Relaxed point defects in TiThBa2O6 (R-3)

Each is one defect in a periodic cell, named by the atoms that it adds and removes. Nearby atoms may have rearranged, and its site needn't be the most stable one. Unless it was free, the lattice is the bulk crystal's, which may come from another functional.

One O vacancy (Ba12O35Th6Ti6, charge +2), loosely relaxed in r2SCAN:
59
Lattice="0 3.4838 9.7833 0 10.4513 0 -9.0511 5.2257 0" pbc="T T T"
O -1.63 4.271 1.071
O -2.889 6.858 1.126
O -7.5 9.596 1.083
O -4.661 9.572 1.108
O -4.446 4.495 1.156
Ba -5.882 6.961 1.242
O -6.003 12.055 1.151
Ba -3.157 12.209 1.25
O -7.732 15.035 1.234
O -1.354 10.036 1.327
Ba -9.036 12.072 1.262
Th -0.014 3.433 2.402
Th -2.977 8.735 2.43
Th -6.062 13.944 2.442
O -0.105 5.222 3.646
O -1.553 2.395 3.677
Ba -3.006 5.224 3.66
O -4.589 7.698 3.738
O -7.435 7.769 3.676
O -1.345 7.814 3.727
Ba -6.051 10.42 3.655
O -7.629 12.857 3.703
O -6.115 5.311 3.807
O -3.193 10.549 3.78
O -4.377 13.103 3.782
Ba -9.032 15.61 3.764
Ti -6.001 6.934 4.892
Ti -9.041 12.189 4.89
Ti -3.05 12.159 4.884
O -4.654 6.069 6.041
O -1.435 6.201 6.003
O -5.987 8.562 6.041
Ba -9.046 8.671 5.976
O -7.728 11.209 5.969
O -1.654 11.255 6.007
O -8.91 13.759 6.012
Ba -3.067 8.695 6.107
O -4.471 11.463 6.069
O -2.842 13.769 6.074
Ba -5.978 13.937 6.118
O -7.484 16.699 6.062
Th -6.09 10.433 7.349
Th -0.003 10.435 7.321
Th -2.955 5.208 7.366
Ba -5.956 6.908 8.511
Ba -3.114 12.117 8.489
Ba -9.026 12.269 8.46
O -3.174 7.135 8.583
O -1.583 9.445 8.619
O -6.106 12.377 8.553
O -0.192 12.385 8.645
O -4.602 14.712 8.639
O -4.402 9.624 8.66
O -7.421 14.856 8.672
O -1.309 4.647 8.943
O -7.686 9.687 8.883
Ti -0.037 13.845 9.722
Ti -3.017 8.694 9.755
Ti -6.029 13.92 9.755

One Ba vacancy (Ba11O36Th6Ti6, charge -2), loosely relaxed in r2SCAN:
59
Lattice="0 3.4838 9.7833 0 10.4513 0 -9.0511 5.2257 0" pbc="T T T"
Ti -9.045 5.227 0.002
Ti -2.999 5.24 0.013
Ti -6.057 10.455 0.028
O -8.808 6.865 0.985
O -1.542 9.8 0.967
O -7.737 14.63 0.966
O -1.654 4.285 1.147
O -4.492 4.541 1.151
O -2.852 6.866 1.153
Ba -0.002 6.896 1.2
O -4.711 9.51 1.172
O -7.538 9.775 1.173
O -5.895 12.09 1.171
Ba -5.944 7.018 1.281
Ba -3.108 12.25 1.293
Th -9.048 8.583 2.495
Th -2.897 8.782 2.477
Th -6.159 14.01 2.481
O -1.705 2.545 3.749
Ba -3.012 5.235 3.662
O -6 5.426 3.746
O -4.46 7.721 3.736
O -7.244 7.97 3.75
Ba -6.048 10.465 3.664
O -3.283 10.637 3.746
O -4.459 13.167 3.732
O -0.124 5.243 3.762
O -1.353 7.739 3.761
O -7.56 12.774 3.78
Ti -6.015 6.987 4.886
Ti -9.045 12.178 4.873
Ti -3.045 12.194 4.89
O -4.648 6.065 6.046
O -1.486 6.249 6.048
O -5.743 8.619 6.026
O -7.751 11.147 6.046
O -4.599 11.604 6.023
Ba -0.014 3.503 6.141
Ba -3.018 8.661 6.11
O -1.85 11.264 6.097
O -8.859 13.672 6.122
O -2.938 13.824 6.062
Ba -6.005 13.955 6.105
O -7.39 16.815 6.103
Th -0.004 10.451 7.188
Th -6.032 10.446 7.348
Th -3.022 5.229 7.363
O -1.269 4.428 8.541
Ba -6.066 6.962 8.549
O -7.558 9.291 8.543
O -0.199 12.27 8.519
Ba 0 6.969 8.552
O -1.501 9.39 8.636
Ba -2.987 12.203 8.554
O -3.168 7.119 8.662
O -4.294 9.691 8.663
O -6.228 12.329 8.676
O -4.59 14.618 8.676
O -7.394 14.896 8.651

One Th vacancy (Ba12O36Th5Ti6, charge -4), relaxed in r2SCAN:
59
Lattice="0 3.4838 9.7833 0 10.4513 0 -9.0511 5.2257 0" pbc="T T T"
Ba 0 6.953 0.811
O -1.754 4.181 1.123
O -2.757 6.835 1.147
O -1.548 9.866 1.085
O -5.787 12.059 1.148
O -7.768 14.649 1.115
O -4.56 4.656 1.201
O -8.779 6.858 1.172
Ba -6.032 6.97 1.232
O -4.759 9.418 1.218
O -7.541 9.843 1.157
Ba -3.026 12.194 1.247
Th 0 3.484 2.444
Th -2.988 8.699 2.442
Th -6.06 13.945 2.444
Ba -6.024 10.451 3.64
O -1.51 2.35 3.729
Ba -3.016 5.221 3.653
O -0.27 5.335 3.716
O -6.292 5.358 3.739
O -4.489 7.537 3.685
O -3.263 10.585 3.739
O -4.291 13.225 3.669
O -7.294 8.012 3.763
O -1.281 7.995 3.771
O -7.502 12.779 3.8
Ba 0 10.466 4.075
Ti -6.032 6.973 4.924
Ti -9.044 12.198 4.897
Ti -3.02 12.195 4.921
O -4.728 5.918 6.013
O -1.557 6.347 6.035
O -5.691 8.592 6.022
O -7.802 11.098 6.038
O -1.815 11.282 5.991
O -4.591 11.663 6.008
O -8.868 13.684 6.012
O -2.778 13.846 6.016
O -7.426 16.845 6.002
Ba -0.024 3.266 6.228
Ba -2.778 8.808 6.221
Ba -6.254 14.073 6.221
Th -6.026 10.451 7.318
Th -3.024 5.226 7.352
Ba -6.27 6.869 8.448
Ba -2.794 12.056 8.448
Ba -9.027 12.411 8.44
O -1.248 4.58 8.632
O -3.359 7.085 8.648
O -7.492 9.33 8.634
O -1.623 9.284 8.667
O -4.321 9.759 8.656
O -6.272 12.282 8.654
O -0.181 12.444 8.657
O -4.457 14.464 8.662
O -7.235 14.847 8.678
Ti -3.016 8.704 9.746
Ti -6.029 13.933 9.749
Ti -0.005 13.931 9.771

One Ti vacancy (Ba12O36Th6Ti5, charge -4), loosely relaxed in r2SCAN:
59
Lattice="0 3.4838 9.7833 0 10.4513 0 -9.0511 5.2257 0" pbc="T T T"
Ti -6.041 10.45 0.022
O -1.77 4.199 1.144
O -4.52 4.674 1.136
O -2.738 6.808 1.148
Ba -6.201 6.861 1.131
Ba -0.008 7.146 1.116
Ba -2.841 12.116 1.136
O -4.873 9.341 1.172
O -7.583 9.981 1.173
O -5.667 12.011 1.171
O -8.799 7.101 1.281
O -1.751 9.736 1.267
O -7.557 14.512 1.254
Th -0.003 3.587 2.522
Th -3.113 8.648 2.499
Th -5.936 13.889 2.485
Ba -9.048 15.665 3.26
Ba -3.017 5.233 3.646
O -1.498 2.289 3.734
O -6.321 5.365 3.737
O -7.247 8.036 3.742
Ba -6.027 10.458 3.651
O -0.333 5.44 3.754
O -4.501 7.472 3.826
O -1.263 8.034 3.779
O -3.321 10.576 3.775
O -7.498 12.739 3.765
O -4.201 13.266 3.782
Ti -6.107 6.972 4.892
Ti 0 6.968 4.893
Ti -2.945 12.189 4.894
O -4.85 5.896 6.003
O -1.553 6.422 6.022
O -5.73 8.587 6.01
O -7.788 11.128 6.007
O -1.805 11.125 6.044
O -4.552 11.689 5.959
O -8.718 13.722 6.033
O -2.729 13.796 6.049
Ba -3.026 8.702 6.134
Ba -6.034 13.931 6.139
O -7.553 16.872 6.052
Ba -9.05 8.721 6.527
Th -3.116 5.273 7.3
Th -5.94 10.512 7.288
Th -9.047 15.577 7.264
O -1.495 4.65 8.533
O -7.3 9.425 8.52
O -0.253 12.061 8.506
Ba -6.212 7.047 8.647
O -3.384 7.152 8.614
O -1.467 9.181 8.613
O -4.177 9.821 8.613
O -6.313 12.353 8.638
O -4.532 14.488 8.649
O -7.281 14.963 8.642
Ba -9.042 12.015 8.67
Ba -2.85 12.301 8.654
Ti -3.011 8.712 9.763

One Ti vacancy (Ba12O36Th6Ti5, charge -3, atomic moments summing to 0.9 μB), loosely relaxed in r2SCAN:
59
Lattice="0 3.4838 9.7833 0 10.4513 0 -9.0511 5.2257 0" pbc="T T T"
Ti -6.036 10.452 0.016
O -1.771 4.198 1.148
O -4.522 4.666 1.143
Ba -0.01 7.132 1.135
O -2.745 6.812 1.155
Ba -6.188 6.873 1.154
O -4.841 9.362 1.161
O -7.572 9.955 1.163
O -5.696 12.028 1.161
Ba -2.864 12.127 1.158
O -7.562 14.565 1.243
O -8.826 7.08 1.287
O -1.699 9.722 1.255
Th -0.001 3.582 2.51
Th -3.09 8.656 2.483
Th -5.95 13.898 2.476
Ba -9.036 15.673 3.354
Ba -3.014 5.23 3.643
O -6.289 5.372 3.738
O -0.316 5.439 3.735
O -7.249 8.031 3.748
Ba -6.029 10.465 3.651
O -1.495 2.314 3.764
O -4.49 7.507 3.808
O -1.27 8.035 3.787
O -3.303 10.583 3.756
O -7.508 12.763 3.763
O -4.218 13.248 3.759
Ti -6.095 6.977 4.894
Ti 0 6.969 4.893
Ti -2.955 12.184 4.892
O -4.833 5.914 6.027
O -1.543 6.398 6.023
O -5.747 8.579 6.03
O -7.782 11.128 5.999
O -1.801 11.13 6.037
O -4.561 11.655 5.976
O -2.762 13.789 6.048
O -7.556 16.848 6.022
Ba -3.023 8.694 6.134
O -8.736 13.724 6.051
Ba -6.038 13.934 6.143
Ba -0.01 3.489 6.432
Th -3.103 5.265 7.31
Th -5.962 10.504 7.303
Th -9.048 15.58 7.276
O -1.49 4.595 8.543
O -7.352 9.439 8.529
O -0.228 12.082 8.5
Ba -6.189 7.038 8.627
O -3.355 7.134 8.625
O -1.478 9.206 8.623
O -4.21 9.798 8.624
O -6.305 12.35 8.63
Ba -2.868 12.286 8.63
O -4.529 14.496 8.642
O -7.28 14.964 8.638
Ba -9.039 12.029 8.653
Ti -3.014 8.71 9.769

One interstitial O atom (Ba12O37Th6Ti6, charge -2), loosely relaxed in r2SCAN:
61
Lattice="0 3.4838 9.7833 0 10.4513 0 -9.0511 5.2257 0" pbc="T T T"
Ti -5.998 10.467 0.022
Ti -3.021 5.53 0.174
O -3.827 7.358 0.409
O -1.739 4.054 1.047
O -1.523 9.722 1.041
O -5.946 12.233 1.034
O -9.02 6.85 1.136
O -7.569 9.845 1.099
O -4.518 4.699 1.163
Ba -3.026 12.166 1.186
Ba -8.864 12.283 1.195
O -7.76 14.841 1.235
Ba -6.205 7.006 1.254
O -4.811 9.772 1.334
O -2.163 6.392 1.772
Th -3.013 8.509 2.27
Th -0.079 3.565 2.403
Th -6.012 13.99 2.452
O -7.362 7.879 3.614
Ba -0.049 10.488 3.638
O -4.292 13.083 3.649
O -4.534 7.609 3.72
Ba -6.007 10.457 3.671
O -1.506 2.429 3.786
Ba -3.052 5.147 3.781
O -6.182 5.331 3.826
O -1.206 8.041 3.786
O -3.1 10.535 3.761
O -7.487 12.865 3.801
O -0.062 5.346 3.854
Ti -3.012 12.131 4.821
Ti -6.078 7.017 4.873
Ti -0.001 7.02 4.871
O -6.002 8.699 5.873
O -1.497 6.352 5.993
O -4.52 11.575 5.988
O -2.897 13.857 5.986
O -7.575 16.837 5.977
O -4.782 6.137 6.09
Ba -3.027 8.712 6.073
Ba -9.023 8.785 6.102
O -1.717 11.275 6.063
O -8.878 13.845 6.085
Ba -6.066 13.936 6.148
O -7.735 11.322 6.155
Th -3.026 5.276 7.326
Th -9.034 15.719 7.349
Th -5.994 10.478 7.374
O -4.347 9.318 8.301
Ba -2.943 12.308 8.361
O -1.268 4.402 8.549
Ba -5.928 7.042 8.56
O -3.094 7.01 8.635
Ba -0.093 7.037 8.558
O -0.048 12.353 8.642
O -7.322 14.909 8.57
O -7.534 9.411 8.703
O -6.157 12.365 8.689
O -4.527 14.604 8.656
O -1.532 9.527 8.762
Ti -0.005 3.522 9.767

One interstitial O atom (Ba12O37Th6Ti6, charge -1, atomic moments summing to 0.9 μB), relaxed in r2SCAN:
61
Lattice="0 3.4838 9.7833 0 10.4513 0 -9.0511 5.2257 0" pbc="T T T"
Ti -6 10.468 0.019
Ti -3.023 5.357 0.058
O -3.691 7.255 0.487
O -1.716 4.098 1.047
O -5.956 12.202 1.048
O -4.517 4.638 1.14
O -8.999 6.856 1.131
O -7.558 9.835 1.096
O -1.528 9.753 1.064
Ba -3.028 12.189 1.202
Ba -8.886 12.28 1.192
O -7.76 14.835 1.227
Ba -6.168 6.997 1.263
O -4.788 9.736 1.321
O -2.284 6.431 1.647
Th -0.053 3.547 2.415
Th -3.016 8.639 2.367
Th -6.019 13.98 2.451
O -7.348 7.885 3.625
O -4.52 7.631 3.739
Ba -6.025 10.471 3.667
Ba -0.02 10.497 3.652
O -4.298 13.098 3.67
O -1.513 2.436 3.785
Ba -3.066 5.178 3.771
O -6.158 5.341 3.813
O -0.122 5.372 3.804
O -1.237 8.029 3.761
O -3.105 10.552 3.771
O -7.513 12.866 3.786
Ti -3.012 12.174 4.849
Ti -6.067 7.016 4.881
Ti -0.008 7.023 4.871
O -5.99 8.692 5.885
O -1.506 6.36 6
O -4.514 11.574 6.001
O -8.885 13.856 6.05
O -2.908 13.871 5.991
O -7.562 16.831 5.979
O -4.771 6.132 6.097
Ba -3.023 8.732 6.093
Ba -9.044 8.777 6.099
O -7.752 11.32 6.122
O -1.715 11.306 6.074
Ba -6.052 13.944 6.143
Th -3.023 5.289 7.338
Th -9.033 15.715 7.34
Th -6.016 10.479 7.351
O -4.371 9.341 8.347
Ba -2.944 12.321 8.392
Ba -0.043 7.02 8.549
O -1.282 4.397 8.552
Ba -5.978 7.028 8.558
O -7.317 14.869 8.562
O -3.098 7.059 8.669
O -7.549 9.414 8.69
O -1.534 9.473 8.703
O -6.1 12.328 8.713
O -0.058 12.337 8.659
O -4.52 14.621 8.665
Ti -0.002 3.523 9.77

One interstitial Ba atom (Ba13O36Th6Ti6, charge +2), loosely relaxed in r2SCAN:
61
Lattice="0 3.4838 9.7833 0 10.4513 0 -9.0511 5.2257 0" pbc="T T T"
Ti -3.049 5.133 0.072
Ti -8.963 5.266 0.052
Ti -6.171 10.524 0.095
O -1.556 9.681 0.977
O -5.879 12.162 1.005
O -1.64 4.31 1.071
O -8.931 6.86 1.137
Ba -3.043 12.124 1.135
Ba -0.122 7.055 1.24
O -7.626 9.985 1.19
O -4.426 4.421 1.275
O -7.717 14.878 1.279
O -2.964 6.73 1.363
Ba -6.226 6.775 1.5
O -4.898 9.615 1.457
Th -0.054 3.514 2.436
Th -6.056 13.866 2.507
Th -3.013 8.733 2.607
O -1.695 2.334 3.525
Ba -3.065 5.218 3.667
O -7.416 7.842 3.713
Ba -6.095 10.427 3.679
O -7.65 12.784 3.672
Ba -9.002 15.696 3.715
O -6.136 5.303 3.829
O -4.555 7.61 3.821
O -1.304 7.96 3.791
O -0.231 5.301 3.853
O -3.273 10.497 3.936
O -4.491 12.935 3.868
Ti -3.001 12.192 4.784
Ti -6.018 6.936 4.946
Ti -0.021 6.985 4.911
O -1.446 11.285 5.818
O -2.761 13.983 5.776
Ba -8.805 8.797 5.935
O -5.97 8.653 5.966
O -7.701 11.276 6.029
O -8.78 13.807 6.028
O -7.494 16.753 6.042
O -4.759 6.103 6.143
O -1.491 6.434 6.095
Ba -3.035 8.809 6.227
Ba -5.943 13.882 6.208
O -4.249 11.579 6.388
Th -3.03 5.3 7.322
Th -6.072 10.448 7.322
Th -8.954 15.589 7.34
Ba -2.034 12.715 7.772
O -1.197 4.5 8.56
Ba -0.018 6.935 8.553
Ba -6.053 7.009 8.599
O -1.705 9.597 8.645
O -4.401 14.375 8.644
O -7.24 14.827 8.55
O -3.098 7.046 8.724
O -4.549 9.348 8.722
O -7.566 9.418 8.664
O -8.824 17.485 8.72
O -6.388 12.24 8.814
Ba -4.035 11.714 9.416

One interstitial Th atom (Ba12O36Th7Ti6, charge +4), loosely relaxed in r2SCAN:
61
Lattice="0 3.4838 9.7833 0 10.4513 0 -9.0511 5.2257 0" pbc="T T T"
Ti -3.046 5.12 0.054
Ti -6.259 10.431 0.153
O -1.617 9.659 0.783
O -5.807 12.144 0.896
O -1.588 4.349 0.992
O -9.036 6.856 0.984
Ba -3.056 12.08 0.98
O -7.756 14.811 1.1
Ba -0.183 7.024 1.21
O -7.653 9.965 1.218
O -4.399 4.404 1.253
O -2.959 6.716 1.382
Ba -6.26 6.762 1.415
O -4.871 9.661 1.375
Th -0.132 3.476 2.429
Th -6.052 13.829 2.418
Th -3.022 8.744 2.588
O -1.78 12.681 3.408
O -7.659 12.775 3.539
Ba -3.108 5.244 3.595
O -7.458 7.81 3.642
Ba -6.132 10.399 3.633
O -6.174 5.295 3.72
O -4.599 7.634 3.716
O -1.298 7.975 3.705
Ba -8.969 15.667 3.717
O -0.23 5.293 3.812
O -4.535 12.959 3.937
O -3.311 10.45 4.045
Ti -3.035 12.172 4.686
Ti -9.029 12.226 4.825
Ti -6.041 6.932 4.856
O -2.577 3.546 5.757
O -5.938 8.681 5.909
Ba -8.695 8.815 5.917
O -1.411 11.477 5.92
O -8.76 13.885 5.878
O -4.775 6.076 6.004
O -7.615 11.362 5.964
O -7.467 16.75 6.01
O -1.408 6.549 6.054
Ba -3.032 8.87 6.229
Ba -5.932 13.911 6.173
O -4.066 11.675 6.53
Th -2.997 5.478 7.159
Th -6.028 10.471 7.294
Th -8.926 15.558 7.314
Th -2.128 12.856 7.589
O -1.214 4.384 8.275
O -3.974 14.206 8.337
O -0.027 12.351 8.442
Ba -6.084 7.029 8.521
Ba -9.04 12.117 8.51
O -7.204 14.814 8.541
O -7.585 9.431 8.573
O -1.762 9.679 8.597
O -3.115 7.05 8.715
O -4.582 9.337 8.707
O -6.328 12.246 8.833
Ba -3.946 11.643 9.423
Ti -8.997 8.73 9.761

One interstitial Ti atom (Ba12O36Th6Ti7, charge +4), loosely relaxed in r2SCAN:
61
Lattice="0 3.4838 9.7833 0 10.4513 0 -9.0511 5.2257 0" pbc="T T T"
O -1.685 4.115 0.944
O -4.437 8.752 0.914
O -7.654 14.842 1.106
O -0.116 1.635 1.186
O -2.378 6.822 1.18
Ti -4.134 6.854 1.165
Ba -6.758 7.006 1.232
O -7.42 9.721 1.219
O -1.42 9.737 1.185
O -5.791 11.988 1.232
Ba -2.983 12.178 1.234
O -4.361 4.919 1.349
Ba -8.855 12.305 1.312
Th -0.086 3.574 2.512
Th -5.979 13.996 2.47
Th -2.856 8.923 2.629
O -4.458 7.259 3.048
Ba -6.14 10.522 3.71
O -7.597 12.949 3.725
Ba -9.016 15.751 3.715
O -1.62 2.512 3.754
Ba -2.943 5.206 3.833
O -6.346 5.339 3.831
O -0.161 5.449 3.76
O -7.418 7.9 3.788
O -3.367 10.715 3.752
O -1.354 7.985 3.94
O -4.396 13.237 3.866
Ti -6.137 6.919 4.949
Ti -3.042 12.258 4.927
Ti -8.995 12.239 4.953
O -4.607 6.129 5.874
O -5.738 8.639 5.898
O -1.634 11.254 5.947
O -7.629 11.271 6.007
Ba -0.018 3.555 6.141
Ba -3 8.701 6.106
O -8.79 13.832 6.085
O -2.846 13.832 6.082
Ba -6.026 13.903 6.091
O -1.401 6.296 6.156
O -4.413 11.542 6.168
O -7.432 16.812 6.157
Th -3.074 5.229 7.333
Th -0.038 10.465 7.318
Th -5.972 10.465 7.362
O -1.651 9.227 8.417
Ba -9.006 12.123 8.474
Ba -2.968 12.303 8.474
Ba -6.189 7 8.576
O -3.488 7.113 8.639
O -7.662 9.473 8.613
O -6.319 12.386 8.579
O -1.418 4.384 8.667
O -0.158 12.32 8.655
O -4.588 14.585 8.696
O -7.41 14.944 8.75
O -4.349 9.879 9.054
Ti -2.829 8.483 9.618
Ti -0.091 13.918 9.735
Ti -6.146 13.984 9.695

One interstitial Ti atom (Ba12O36Th6Ti7, charge +3, atomic moments summing to 0.9 μB), loosely relaxed in r2SCAN:
61
Lattice="0 3.4838 9.7833 0 10.4513 0 -9.0511 5.2257 0" pbc="T T T"
O -4.449 8.722 0.87
O -1.649 4.115 0.993
Ti -4.15 6.735 1.059
O -7.661 14.831 1.109
O -0.096 1.633 1.211
O -2.348 6.835 1.201
O -7.423 9.726 1.223
O -1.429 9.739 1.199
O -5.771 11.967 1.248
Ba -2.982 12.204 1.232
O -4.409 4.823 1.333
Ba -6.735 7.035 1.273
Ba -8.869 12.292 1.299
Th -0.091 3.591 2.527
Th -6.005 13.98 2.485
Th -2.927 8.865 2.589
O -4.474 7.216 3.04
Ba -6.134 10.523 3.702
Ba -0.008 10.499 3.701
O -7.614 12.93 3.715
O -1.622 2.503 3.762
Ba -2.953 5.213 3.82
O -6.385 5.324 3.849
O -0.185 5.457 3.759
O -7.417 7.914 3.798
O -3.352 10.701 3.755
O -1.382 8.001 3.944
O -4.404 13.233 3.876
Ti -6.122 6.924 4.933
Ti -3.047 12.25 4.928
Ti -9.027 12.255 4.944
O -4.612 6.121 5.872
O -5.716 8.649 5.879
O -7.653 11.268 5.985
O -1.631 11.261 5.953
Ba -0.025 3.558 6.15
Ba -2.993 8.717 6.147
O -8.775 13.842 6.078
O -2.842 13.84 6.084
Ba -6.032 13.914 6.108
O -1.401 6.298 6.154
O -4.429 11.552 6.161
O -7.406 16.85 6.172
Th -3.073 5.251 7.345
Th -6.015 10.48 7.346
Th -0.007 10.476 7.322
O -1.579 9.272 8.425
Ba -9.043 12.146 8.491
Ba -2.952 12.302 8.467
Ba -6.108 7.039 8.601
O -3.404 7.105 8.628
O -7.663 9.478 8.626
O -6.353 12.402 8.555
O -1.408 4.39 8.671
O -0.154 12.333 8.661
O -4.58 14.579 8.701
O -7.379 14.975 8.77
O -4.374 9.846 8.933
Ti -2.797 8.557 9.666
Ti -6.13 13.969 9.7
Ti -0.094 13.921 9.759

O in place of one Ba atom (Ba11O37Th6Ti6, charge -2), loosely relaxed in r2SCAN:
60
Lattice="0 3.4838 9.7833 0 10.4513 0 -9.0511 5.2257 0" pbc="T T T"
O -8.867 6.94 0.912
O -2.953 6.986 0.952
O -1.53 9.856 0.976
O -7.701 14.761 0.989
Ba -0.013 6.924 1.113
O -5.912 12.18 1.075
O -1.622 4.451 1.159
O -4.48 4.615 1.18
Ba -5.946 7.071 1.248
O -4.675 9.632 1.202
O -7.518 9.827 1.194
Ba -3.139 12.252 1.26
Th -0.006 3.383 2.459
Th -2.89 8.787 2.465
Th -6.171 14.026 2.481
O -1.405 7.426 3.443
O -1.74 2.533 3.638
Ba -3.038 5.234 3.61
Ba -6.032 10.479 3.632
O -4.49 7.699 3.669
O -7.262 7.906 3.669
O -7.626 12.733 3.661
O -4.503 13.069 3.676
O -0.119 5.166 3.875
O -5.96 5.365 3.856
O -3.228 10.571 3.87
Ti -0.033 6.908 4.768
Ti -6.017 7.028 4.865
Ti -3.026 12.221 4.868
O -0.416 9.003 5.301
O -5.825 8.716 5.902
O -2.983 13.992 5.895
O -7.747 11.147 5.988
O -4.626 6.234 6.099
O -1.457 6.473 6.079
Ba -9.045 8.731 6.127
Ba -3.095 8.749 6.123
O -1.794 11.521 6.146
O -4.541 11.668 6.074
Ba -5.866 14.039 6.099
O -7.384 16.871 6.126
O -8.498 13.587 6.207
Th -0.009 10.511 7.18
Th -2.983 5.294 7.327
Th -6.06 10.504 7.304
O -1.27 4.381 8.468
O -7.569 9.318 8.505
O -1.528 9.38 8.507
O -4.346 9.564 8.544
Ba -3.007 12.248 8.545
Ba -6.038 7.003 8.555
Ba -0.01 7.004 8.571
O -0.152 12.245 8.597
O -4.573 14.626 8.606
O -7.379 14.865 8.608
O -6.195 12.309 8.742
O -3.122 7.056 8.772
Ti -9.043 8.737 9.763
Ti -3.024 8.76 9.776
Ti -6.058 13.993 9.778

O in place of one Ba atom (Ba11O37Th6Ti6, charge -4), loosely relaxed in r2SCAN:
60
Lattice="0 3.4838 9.7833 0 10.4513 0 -9.0511 5.2257 0" pbc="T T T"
Ti -6.03 10.467 0.017
Ti -3.022 5.279 0.062
O -8.977 6.874 0.944
Ba -9.047 12.118 0.864
O -2.911 6.919 1.04
O -1.51 9.759 1.002
O -7.769 14.677 1.004
O -4.481 4.563 1.128
O -7.558 9.773 1.096
O -5.994 12.172 1.105
O -1.624 4.407 1.168
O -4.724 9.665 1.162
Ba -5.683 7.166 1.325
Ba -3.155 12.215 1.271
Th -9.013 8.597 2.48
Th -6.176 14.037 2.483
Th -2.432 8.897 2.928
O -1.075 7.172 3.297
O -7.092 7.903 3.53
Ba -2.976 5.247 3.617
Ba -6.001 10.458 3.63
O -3.347 10.856 3.611
O -4.454 13.244 3.63
O -5.825 5.466 3.714
O -1.659 2.597 3.753
O -4.252 7.815 3.827
O -8.907 10.275 3.926
O -7.452 12.805 3.899
O -1.296 9.361 4.804
Ti -6.037 6.99 4.856
Ti -9.008 12.168 4.882
Ti -3.089 12.286 4.861
O -4.661 11.584 5.938
O -3.136 14.021 5.885
O -7.494 16.754 5.888
O -1.558 6.359 5.951
O -5.973 8.643 5.96
O -7.828 11.069 6.13
Ba -5.976 13.976 6.146
Ba -0.037 3.45 6.157
O -4.751 6.2 6.164
O -1.937 11.648 6.216
Ba -3.27 8.636 6.333
O -8.55 13.472 6.306
Th -0.178 10.317 6.834
Th -3.029 5.264 7.332
Th -6.083 10.473 7.343
O -1.331 4.294 8.473
Ba -6.25 6.869 8.516
O -1.542 9.39 8.478
O -0.109 12.17 8.477
O -7.379 14.872 8.514
O -7.593 9.31 8.57
O -4.356 9.643 8.622
Ba -9.04 12.236 8.568
O -4.57 14.665 8.65
O -3.094 7.079 8.703
Ba -2.947 12.216 8.698
O -6.148 12.315 8.682
Ti -0.002 3.479 9.761

O in place of one Ba atom (Ba11O37Th6Ti6, charge -3, atomic moments summing to 0.8 μB), loosely relaxed in r2SCAN:
60
Lattice="0 3.4838 9.7833 0 10.4513 0 -9.0511 5.2257 0" pbc="T T T"
Ti -6.013 10.444 0.036
Ti -3.009 5.277 0.058
O -8.965 6.889 0.902
Ba -9.04 12.115 0.946
O -1.535 9.769 0.953
O -7.761 14.679 1.01
O -4.478 4.558 1.129
O -2.93 6.948 1.069
O -7.54 9.763 1.11
O -6.001 12.149 1.084
O -1.616 4.427 1.189
O -4.694 9.632 1.204
Ba -5.766 7.109 1.308
Ba -3.145 12.248 1.286
Th -9.015 8.57 2.47
Th -6.178 14.02 2.482
Th -2.618 8.87 2.714
O -1.142 7.327 3.424
Ba -2.983 5.237 3.636
O -7.122 7.886 3.564
Ba -6.005 10.441 3.641
O -4.451 13.191 3.617
O -3.328 10.795 3.664
O -1.682 2.616 3.756
O -5.832 5.43 3.759
O -4.301 7.785 3.802
O -8.931 10.296 3.912
O -7.446 12.743 3.873
O -1.265 9.662 4.677
Ti -8.988 12.088 4.85
Ti -6.023 6.985 4.874
Ti -3.083 12.283 4.877
O -1.552 6.286 5.946
O -5.913 8.663 5.943
O -3.193 13.999 5.886
O -4.641 11.585 5.963
O -7.447 16.788 5.968
Ba -0.014 3.463 6.147
O -8.771 13.535 6.142
Ba -6.017 13.959 6.14
O -4.71 6.224 6.163
O -7.811 11.121 6.174
O -1.917 11.66 6.238
Ba -3.176 8.627 6.273
Th -0.128 10.396 6.947
Th -3.02 5.25 7.344
Th -6.052 10.449 7.351
O -1.293 4.271 8.439
Ba -6.191 6.869 8.532
O -1.539 9.412 8.523
O -0.081 12.16 8.507
Ba -9.041 12.253 8.531
O -7.415 14.816 8.493
O -7.562 9.276 8.569
O -4.317 9.612 8.603
O -3.054 7.085 8.721
Ba -2.965 12.22 8.667
O -6.128 12.292 8.711
O -4.581 14.652 8.668
Ti -9.035 8.706 9.747

O in place of one Th atom (Ba12O37Th5Ti6, charge -2), loosely relaxed in r2SCAN:
60
Lattice="0 3.4838 9.7833 0 10.4513 0 -9.0511 5.2257 0" pbc="T T T"
Ti -6.016 10.41 0.043
Ti -9.049 15.644 0.025
Ti -3.164 5.167 0.064
O -2.713 6.865 0.941
Ba -8.985 12.197 1.032
O -1.738 4.325 1.109
O -4.591 4.665 1.074
O -8.888 6.938 1.094
O -1.515 9.845 1.121
O -4.764 9.452 1.206
O -7.533 9.796 1.176
O -5.847 12.055 1.206
O -7.758 14.751 1.218
Ba -6.144 6.99 1.302
Ba -3.016 12.132 1.3
Th -2.986 8.665 2.418
Th -0.032 3.486 2.463
Th -6.071 13.915 2.506
O -4.243 13.219 3.578
O -1.52 2.371 3.738
O -6.189 5.346 3.749
O -4.481 7.558 3.679
O -7.311 7.937 3.708
O -1.289 7.852 3.679
Ba -6.024 10.424 3.671
O -3.227 10.548 3.728
Ba -3.027 5.218 3.753
O -0.192 5.321 3.781
O -7.532 12.818 3.868
Ba -0.04 10.464 4.014
Ti -0.026 6.888 4.91
Ti -6.047 6.966 4.922
Ti -3.043 12.198 4.918
O -4.644 11.656 5.927
O -9.043 13.778 5.929
O -1.559 6.294 6.011
O -5.81 8.634 5.981
O -1.855 11.308 5.988
O -2.843 13.861 5.99
O -7.424 16.796 5.967
O -4.727 6.006 6.056
Ba -2.845 8.762 6.12
O -7.804 11.198 6.124
Ba -0.029 3.221 6.236
Ba -6.355 14.097 6.293
Th -5.982 10.467 7.333
Th -3.055 5.216 7.364
O -0.083 9.416 7.799
Ba -6.329 6.87 8.441
O -1.265 9.585 8.43
Ba -2.734 12.107 8.429
O -4.098 9.716 8.49
O -1.302 4.435 8.6
O -3.067 7.173 8.609
Ba -9.043 12.089 8.556
O -7.473 9.412 8.696
O -6.248 12.321 8.665
O -0.066 12.428 8.717
O -4.549 14.588 8.705
O -7.274 14.931 8.774
